Relaxed structures: Cmcm YGe3(010) on Fm-3m CaS(100)

1 cell of YGe3(010) on 1 of CaS(100), with [100] along [011]; the film is strained by +3.4% and +0.5% in the plane and −1.0% along its normal. The learned potential PET-MAD placed the film on the substrate, for up to three pairs of terminations. DFT then relaxed up to 6 Å on each side of the interface, with the rest of the substrate held and the rest of the film rigid, and the same atoms of each slab alone.

The interface (7 Ca, 12 Ge, 7 S and 4 Y atoms), relaxed in r2SCAN+rVV10:
30
Lattice="4.0193 0 0 0 4.0193 0 0 0 51.2" pbc="T T F"
S 2.013 2.008 6.558
Ca 0.003 4.017 6.64
Ca 2.012 2.009 9.398
S 0.001 4.019 9.433
Ca 0 0 12.256
S 2.01 2.01 12.256
S 0 0 15.098
Ca 2.01 2.01 15.098
Ca 0 0 17.94
S 2.01 2.01 17.94
S 4.019 0 20.784
Ca 2.009 2.009 20.755
S 2.009 2.009 23.583
Ca 4.018 4.018 23.602
Y 2.008 2.008 26.312
Ge 4.018 4.018 26.856
Ge 4.017 2.008 28.591
Y 2.008 4.018 29.487
Ge 4.018 0.001 31.704
Ge 2.011 2.008 31.738
Ge 2.01 2.01 34.205
Ge 0.003 4.017 34.172
Y 0.001 2.007 36.428
Ge 2.012 0 37.363
Ge 2.009 2.011 38.955
Y 0 0 39.894
Ge 2.003 4.01 42.141
Ge 0.016 2.011 42.173
Ge 2.013 4.012 44.642
Ge 4.019 2.002 44.663

The strained slab of Cmcm YGe3(010) alone (12 Ge and 4 Y atoms), relaxed in r2SCAN+rVV10:
16
Lattice="4.0193 0 0 0 4.0193 0 0 0 32" pbc="T T F"
Y 2.006 2.007 6.839
Ge 4.015 4.017 7.335
Ge 4.015 2.006 9.078
Y 2.006 4.016 9.99
Ge 2.008 2.005 12.227
Ge 4.015 4.017 12.194
Ge 2.007 2.007 14.695
Ge 0 4.014 14.662
Y 4.018 2.005 16.918
Ge 2.009 4.016 17.853
Ge 2.006 2.009 19.445
Y 4.016 4.017 20.383
Ge 2 4.008 22.631
Ge 0.013 2.008 22.663
Ge 2.01 4.009 25.131
Ge 4.016 1.999 25.153

The interface (7 Ca, 12 Ge, 7 S and 4 Y atoms), relaxed in r2SCAN+rVV10:
30
Lattice="4.0193 0 0 0 4.0193 0 0 0 51.84" pbc="T T F"
S 2.013 2.008 6.814
Ca 0.003 4.017 6.895
Ca 2.012 2.009 9.654
S 0.001 4.019 9.689
Ca 0 0 12.511
S 2.01 2.01 12.511
S 0 0 15.354
Ca 2.01 2.01 15.354
Ca 0 0 18.196
S 2.01 2.01 18.196
Ca 2.007 2.008 21.032
S 4.017 4.017 21.02
Ca 3.973 4.016 23.837
S 1.974 2.006 23.911
Ge 2.595 2.003 26.486
Ge 0.042 4.013 26.722
Y 1.88 4.01 28.894
Ge 3.893 2 29.813
Ge 3.921 4.01 31.406
Y 1.912 1.998 32.344
Ge 3.921 1.999 34.568
Ge 1.914 4.006 34.601
Ge 3.925 1.996 37.036
Ge 1.913 4.008 37.069
Y 3.923 4.006 39.292
Ge 1.914 1.998 40.227
Ge 1.913 4.007 41.843
Y 3.922 1.995 42.663
Ge 1.911 1.97 45.081
Ge 3.953 4.013 45.094

The strained slab of Cmcm YGe3(010) alone (12 Ge and 4 Y atoms), relaxed in r2SCAN+rVV10:
16
Lattice="4.0193 0 0 0 4.0193 0 0 0 33.6" pbc="T T F"
Ge 1.912 1.948 7.246
Ge 3.923 2.046 8.657
Y 1.912 4.01 10.017
Ge 3.921 1.991 11.12
Ge 3.924 3.999 12.63
Y 1.914 1.988 13.568
Ge 3.923 1.989 15.792
Ge 1.916 3.995 15.825
Ge 3.927 1.985 18.26
Ge 1.915 3.998 18.293
Y 3.925 3.995 20.516
Ge 1.917 1.988 21.451
Ge 1.915 3.997 23.067
Y 3.925 1.985 23.887
Ge 1.913 1.96 26.305
Ge 3.955 4.002 26.318

The interface (7 Ca, 12 Ge, 7 S and 4 Y atoms), relaxed in r2SCAN+rVV10:
30
Lattice="4.0193 0 0 0 4.0193 0 0 0 51.84" pbc="T T F"
S 2.013 2.008 6.663
Ca 0.003 4.017 6.745
Ca 2.012 2.009 9.504
S 0.001 4.019 9.538
Ca 0 0 12.361
S 2.01 2.01 12.361
S 0 0 15.203
Ca 2.01 2.01 15.203
Ca 0 0 18.045
S 2.01 2.01 18.045
Ca 2.008 1.991 20.883
S 4.017 4.001 20.883
S 2.004 1.974 23.721
Ca 4.011 3.984 23.695
Ge 2.148 1.995 26.823
Ge 0.153 0.246 26.902
Ge 0.104 0.022 29.348
Ge 2.106 2.268 29.434
Y 0.097 2.087 31.629
Ge 2.107 0.08 32.564
Ge 2.104 2.091 34.155
Y 0.095 0.08 35.094
Ge 2.104 0.081 37.317
Ge 0.097 2.087 37.351
Ge 2.108 0.077 39.785
Ge 0.096 2.09 39.818
Y 2.107 2.087 42.013
Ge 0.097 0.081 42.965
Ge 0.095 2.088 44.691
Y 2.105 0.081 45.164

The strained slab of Cmcm YGe3(010) alone (12 Ge and 4 Y atoms), relaxed in r2SCAN+rVV10:
16
Lattice="4.0193 0 0 0 4.0193 0 0 0 32" pbc="T T F"
Ge 0.164 0.108 6.892
Ge 2.097 1.914 6.899
Ge 2.148 2.153 9.388
Ge 0.055 4.006 9.378
Y 0.118 2.038 11.616
Ge 2.129 0.03 12.551
Ge 2.126 2.041 14.143
Y 0.117 0.03 15.081
Ge 2.125 0.031 17.305
Ge 0.118 2.038 17.338
Ge 2.13 0.028 19.773
Ge 0.117 2.04 19.806
Y 2.128 2.038 22
Ge 0.118 0.031 22.953
Ge 0.117 2.038 24.678
Y 2.127 0.032 25.152
